Relaxed crystal structures

Cu2MoO4 (I41/a), relaxed in r2SCAN+U:
{"group": "I4_1/a", "origin": 2, "cell": {"a": 10.454, "c": 4.876}, "sites": [["Mo", "4a", 0, 0.25, 0.125], ["Cu", "8d", 0, 0, 0.5], ["O", "16f", 0.0763, 0.1338, 0.3364]]}

CsCuMoO4 (I-4), relaxed in r2SCAN+U:
{"group": "I-4", "cell": {"a": 5.993, "c": 8.078}, "sites": [["Mo", "2a", 0, 0, 0], ["Cs", "2b", 0, 0, 0.5], ["Cu", "2c", 0, 0.5, 0.25], ["O", "8g", 0.0855, 0.2267, 0.1278]]}

Cs3Cu2AlMo4O16 (I-42d), relaxed in r2SCAN+U:
{"group": "I-42d", "cell": {"a": 12.311, "c": 12.066}, "sites": [["Al", "4a", 0, 0, 0], ["Cs", "4b", 0, 0, 0.5], ["Cs", "8d", 0.8628, 0.25, 0.125], ["Cu", "8d", 0.3752, 0.25, 0.125], ["Mo", "16e", 0.4029, 0.6463, 0.2785], ["O", "16e", 0.3177, 0.5678, 0.1973], ["O", "16e", 0.5307, 0.6544, 0.2126], ["O", "16e", 0.3437, 0.7764, 0.2892], ["O", "16e", 0.4163, 0.5803, 0.4162]]}

Tl3Cu2AlMo4O16 (I-42d), relaxed in r2SCAN+U:
{"group": "I-42d", "cell": {"a": 11.929, "c": 11.592}, "sites": [["Al", "4a", 0, 0, 0], ["Tl", "4b", 0, 0, 0.5], ["Tl", "8d", 0.8561, 0.25, 0.125], ["Cu", "8d", 0.3745, 0.25, 0.125], ["Mo", "16e", 0.3919, 0.6348, 0.2661], ["O", "16e", 0.3049, 0.5539, 0.1806], ["O", "16e", 0.5251, 0.6412, 0.1996], ["O", "16e", 0.3305, 0.7697, 0.2724], ["O", "16e", 0.4034, 0.5694, 0.4108]]}

Li3CuMo2O8 (R3), relaxed in r2SCAN+U:
{"group": "R3", "cell": {"a": 14.395, "c": 9.565}, "sites": [["Mo", "9b", 0.1932, 0.9807, 0.7506], ["Mo", "9b", 0.803, 0.0183, 0.2539], ["Li", "9b", 0.1932, 0.9829, 0.416], ["Li", "9b", 0.8087, 0.0182, 0.5881], ["Cu", "9b", 0.1898, 0.9727, 0.0817], ["Li", "9b", 0.8076, 0.0253, 0.9171], ["O", "9b", 0.2039, 0.1087, 0.7528], ["O", "9b", 0.7932, 0.8898, 0.2544], ["O", "9b", 0.3255, 1.0009, 0.7507], ["O", "9b", 0.6716, -0.0014, 0.2559], ["O", "9b", 0.1217, 0.9061, 0.9023], ["O", "9b", 0.8724, 0.0887, 0.0999], ["O", "9b", 0.1269, 0.9137, 0.5948], ["O", "9b", 0.8728, 0.0878, 0.4069]]}

CsCuMo3O10 (P21/m), relaxed in r2SCAN+U:
{"group": "P2_1/m", "cell": {"a": 8.551, "b": 7.498, "c": 7.58, "beta": 114.94}, "sites": [["Cs", "2e", 0.3348, 0.25, 0.5457], ["Cu", "2e", 0.571, 0.25, 0.2316], ["Mo", "4f", 0.2095, -0.0037, -0.0063], ["Mo", "2e", 0.9012, 0.25, 0.6968], ["O", "4f", 0.9419, 0.0121, 0.807], ["O", "4f", 0.2956, 0.9434, 0.8298], ["O", "4f", 0.391, 0.0555, 0.2038], ["O", "2e", 0.1598, 0.25, 0.9372], ["O", "2e", 0.817, 0.25, 0.9513], ["O", "2e", -0.0051, 0.25, 0.5391], ["O", "2e", 0.6822, 0.25, 0.5388]]}

CsCuMo3O10 (Pnma), relaxed in r2SCAN+U:
{"group": "Pnma", "cell": {"a": 8.725, "b": 7.585, "c": 14.04}, "sites": [["Cs", "4c", 0.0936, 0.25, 0.1036], ["Cu", "4c", 0.0606, 0.25, 0.8449], ["Mo", "4c", 0.1695, 0.25, 0.5981], ["Mo", "8d", 0.1345, 0.0005, 0.4029], ["O", "4c", 0.1398, 0.25, 0.4388], ["O", "4c", 0.1409, 0.25, 0.7204], ["O", "4c", 0.3698, 0.25, 0.5859], ["O", "4c", 0.4145, 0.25, 0.9161], ["O", "8d", 0.1006, 0.0337, 0.2852], ["O", "8d", 0.1127, 0.0143, 0.5641], ["O", "8d", 0.1689, 0.0442, 0.9095]]}

CsCuWMo2O10 (P21/m), relaxed in r2SCAN+U:
{"group": "P2_1/m", "cell": {"a": 8.547, "b": 7.515, "c": 7.618, "beta": 114.87}, "sites": [["Cs", "2e", 0.3345, 0.25, 0.5442], ["Cu", "2e", 0.5737, 0.25, 0.2335], ["Mo", "4f", 0.2103, -0.0037, -0.0045], ["W", "2e", 0.9025, 0.25, 0.6999], ["O", "4f", 0.9417, 0.012, 0.8074], ["O", "4f", 0.2961, 0.9429, 0.8326], ["O", "4f", 0.3915, 0.0564, 0.2032], ["O", "2e", 0.158, 0.25, 0.9387], ["O", "2e", 0.8163, 0.25, 0.9483], ["O", "2e", 0.998, 0.25, 0.5415], ["O", "2e", 0.682, 0.25, 0.5384]]}

CsCuMo3O10 (P21/m), relaxed in HSE06:
{"group": "P2_1/m", "cell": {"a": 8.606, "b": 7.499, "c": 7.828, "beta": 115.06}, "sites": [["Cs", "2e", 0.3301, 0.25, 0.5302], ["Cu", "2e", 0.5971, 0.25, 0.2454], ["Mo", "4f", 0.2101, -0.002, 0.0048], ["Mo", "2e", 0.9044, 0.25, 0.7105], ["O", "4f", 0.9389, 0.0133, 0.814], ["O", "4f", 0.2825, 0.9504, 0.8374], ["O", "4f", 0.3937, 0.0493, 0.2006], ["O", "2e", 0.1547, 0.25, 0.9588], ["O", "2e", 0.8157, 0.25, 0.9476], ["O", "2e", 0.0129, 0.25, 0.5755], ["O", "2e", 0.6928, 0.25, 0.5441]]}

CsCuMo3O10 (Pnma), relaxed in r2SCAN+U:
{"group": "Pnma", "cell": {"a": 13.157, "b": 7.505, "c": 8.819}, "sites": [["Cs", "4c", 0.891, 0.25, 0.5844], ["Cu", "4c", 0.1955, 0.25, 0.5393], ["Mo", "4c", 0.0943, 0.25, 0.1851], ["Mo", "8d", 0.8934, -0.0009, 0.1288], ["O", "4c", 0.9265, 0.25, 0.1482], ["O", "4c", 0.2228, 0.25, 0.1667], ["O", "4c", 0.0757, 0.25, 0.3815], ["O", "4c", 0.0934, 0.25, 0.9308], ["O", "8d", 0.7748, 0.0494, 0.0509], ["O", "8d", 0.0549, 0.0104, 0.1269], ["O", "8d", 0.8723, 0.9414, 0.3162]]}

CsCuMo3O10 (Pna21), relaxed in r2SCAN+U:
{"group": "Pna2_1", "cell": {"a": 15.659, "b": 6.914, "c": 10.621}, "sites": [["Cs", "4a", 0.3861, 0.768, 0.328], ["Cu", "4a", 0.2581, 0.2593, 0.2124], ["Mo", "4a", 0.3745, 0.4699, -0.0409], ["Mo", "4a", 0.5321, 0.3055, 0.1849], ["Mo", "4a", 0.174, 0.4706, 0.4713], ["O", "4a", 0.4982, 0.4244, 0.0433], ["O", "4a", 0.5415, 0.4813, 0.3108], ["O", "4a", 0.4594, 0.1277, 0.2238], ["O", "4a", 0.6317, 0.1975, 0.1587], ["O", "4a", 0.1713, 0.9399, 0.6089], ["O", "4a", 0.213, 0.0102, 0.3651], ["O", "4a", 0.1076, 0.259, 0.4916], ["O", "4a", 0.1168, 0.6882, 0.425], ["O", "4a", 0.2216, 0.531, 0.6141], ["O", "4a", 0.2554, 0.4227, 0.3632]]}
